Relaxed structures: I41/a SrZnF4(112) on Cmc21 Cs2S3(110)

1 cell of SrZnF4(112) on 1 of Cs2S3(110), with [11-1] along [1-10]; the film is strained by +4.0% and −3.6% in the plane and −0.2% along its normal. The learned potential PET-MAD placed the film on the substrate, for up to three pairs of terminations. DFT then relaxed up to 6 Å on each side of the interface, with the rest of the substrate held and the rest of the film rigid, and the same atoms of each slab alone.

The interface (12 Cs, 48 F, 18 S, 12 Sr and 12 Zn atoms), relaxed in r2SCAN+rVV10:
102
Lattice="6.6857 0 0 0 7.9851 0 0 0 51.2" pbc="T T F"
Cs 0.327 7.778 6.839
S 3.654 6.792 6.882
S 2.501 5.604 8.128
Cs 3.464 1.892 8.694
S 0.123 2.611 9.085
S 1.966 6.726 9.802
Cs 5.32 5.738 9.959
S 6.192 1.475 10.722
S 4.85 2.646 11.816
Cs 1.508 3.948 12.114
Cs 2.72 7.94 12.963
S 6.064 6.638 13.261
S 4.734 5.485 14.373
Cs 5.689 1.725 15.042
S 2.371 2.646 15.357
S 4.143 6.638 16.003
Cs 0.825 5.717 16.318
S 1.78 1.493 16.986
S 0.45 2.646 18.099
Cs 3.794 3.948 18.397
Cs 5.006 7.94 19.245
S 1.733 6.601 19.637
S 0.288 5.492 20.668
Cs 1.216 1.673 21.382
S 4.464 2.71 21.608
S 6.209 6.738 22.153
Cs 2.896 6.024 22.944
S 4.234 1.423 23.212
Cs 6.486 3.93 24.097
S 3 2.449 24.597
F 1.559 6.413 25.506
F 5.768 1.757 26.342
F 1.344 3.663 26.571
F 5.483 5.109 26.604
Zn 3.403 1.5 26.683
F 4.104 7.646 26.83
Sr 6.594 7.461 26.906
Sr 3.035 5.34 27.062
Zn 6.241 3.402 27.229
F 1.775 0.952 27.69
F 3.988 3.087 27.818
F 1.106 5.871 28.414
F 6.545 3.107 29.069
F 6.08 7.883 29.273
F 3.806 5.761 29.399
F 3.594 1.109 30.004
Sr 1.196 1.383 30.141
Zn 4.474 7.391 30.206
Sr 4.497 3.419 30.278
Zn 1.238 5.431 30.279
F 2.098 3.738 30.539
F 6.152 5.162 30.977
F 1.793 7.115 31.04
F 5.872 1.812 31.53
F 4.512 7.097 32.093
F 1.823 1.78 32.604
F 4.159 3.796 32.632
F 1.554 5.132 33.103
Zn 5.91 1.478 33.422
Zn 2.425 3.436 33.389
Sr 5.833 5.446 33.395
Sr 2.503 7.456 33.417
F 0.098 7.771 33.719
F 4.178 1.118 34.184
F 6.506 3.135 34.211
F 3.824 5.805 34.72
F 2.465 3.104 35.283
F 6.462 5.773 35.793
F 2.112 7.789 35.821
F 6.192 1.139 36.293
Sr 3.786 1.453 36.584
Sr 0.456 3.464 36.607
Zn 3.863 5.471 36.612
Zn 0.378 7.429 36.579
F 4.736 3.779 36.908
F 2.131 5.11 37.373
F 4.459 7.127 37.401
F 1.776 1.812 37.91
F 0.417 7.097 38.473
F 4.414 1.78 38.983
F 0.064 3.796 39.011
F 4.198 5.247 39.38
Zn 4.943 3.499 39.719
Sr 1.746 5.462 39.736
Zn 1.837 1.653 39.829
Sr 5.133 7.519 39.833
F 2.645 7.876 40.246
F 2.64 3.269 40.473
F 0.151 1.165 40.586
F 6.505 5.945 41.111
F 5.202 3.254 41.604
F 2.633 5.812 41.989
F 4.628 0.041 42.204
Zn 2.718 7.681 42.411
F 2.178 1.524 42.593
Sr 6.406 1.617 43
Zn 6.588 5.627 43.023
Sr 3.312 3.716 43.084
F 0.852 3.971 43.353
F 0.887 7.306 43.38
F 4.883 5.438 43.755
F 4.647 2.275 44.316

The strained slab of I41/a SrZnF4(112) alone (48 F, 12 Sr and 12 Zn atoms), relaxed in r2SCAN+rVV10:
72
Lattice="6.6857 0 0 0 7.9851 0 0 0 32" pbc="T T F"
F 1.632 6.641 6.691
F 1.392 3.497 7.249
F 5.391 1.637 7.657
F 5.439 4.958 7.674
Sr 2.976 5.215 7.922
Zn 6.392 3.307 8.008
Sr 6.559 7.304 7.998
F 4.101 7.404 8.397
Zn 3.559 1.246 8.597
F 1.651 0.896 8.801
F 3.613 3.113 9.031
F 1.077 5.658 9.39
F 6.452 2.982 9.913
F 6.134 7.764 10.399
F 3.627 5.675 10.534
F 3.635 1.042 10.762
Sr 1.146 1.41 11.176
Zn 4.467 7.274 11.184
Sr 4.522 3.468 11.273
Zn 1.332 5.435 11.278
F 2.07 3.686 11.635
F 6.198 5.167 11.962
F 1.814 7.151 12.042
F 5.854 1.825 12.533
F 4.495 7.11 13.096
F 1.806 1.793 13.606
F 4.142 3.809 13.634
F 1.537 5.145 14.106
Zn 5.893 1.491 14.425
Zn 2.408 3.449 14.392
Sr 5.816 5.459 14.397
Sr 2.486 7.469 14.419
F 0.08 7.784 14.721
F 4.161 1.131 15.186
F 6.489 3.148 15.214
F 3.807 5.818 15.723
F 2.447 3.118 16.286
F 6.444 5.786 16.796
F 2.094 7.802 16.824
F 6.175 1.152 17.296
Sr 3.768 1.466 17.587
Sr 0.438 3.477 17.609
Zn 3.846 5.484 17.614
Zn 0.36 7.442 17.581
F 4.718 3.792 17.911
F 2.113 5.123 18.376
F 4.441 7.14 18.404
F 1.759 1.825 18.912
F 0.4 7.11 19.476
F 4.397 1.793 19.986
F 0.047 3.809 20.014
F 4.18 5.26 20.382
Zn 4.926 3.512 20.721
Sr 1.729 5.475 20.738
Zn 1.819 1.666 20.831
Sr 5.116 7.532 20.835
F 2.628 7.889 21.249
F 2.622 3.282 21.476
F 0.134 1.178 21.589
F 6.487 5.958 22.113
F 5.185 3.267 22.607
F 2.616 5.825 22.992
F 4.611 0.054 23.206
Zn 2.701 7.694 23.413
F 2.16 1.537 23.596
Sr 6.388 1.63 24.003
Zn 6.571 5.64 24.026
Sr 3.295 3.729 24.086
F 0.835 3.984 24.355
F 0.87 7.319 24.383
F 4.866 5.451 24.757
F 4.63 2.288 25.318
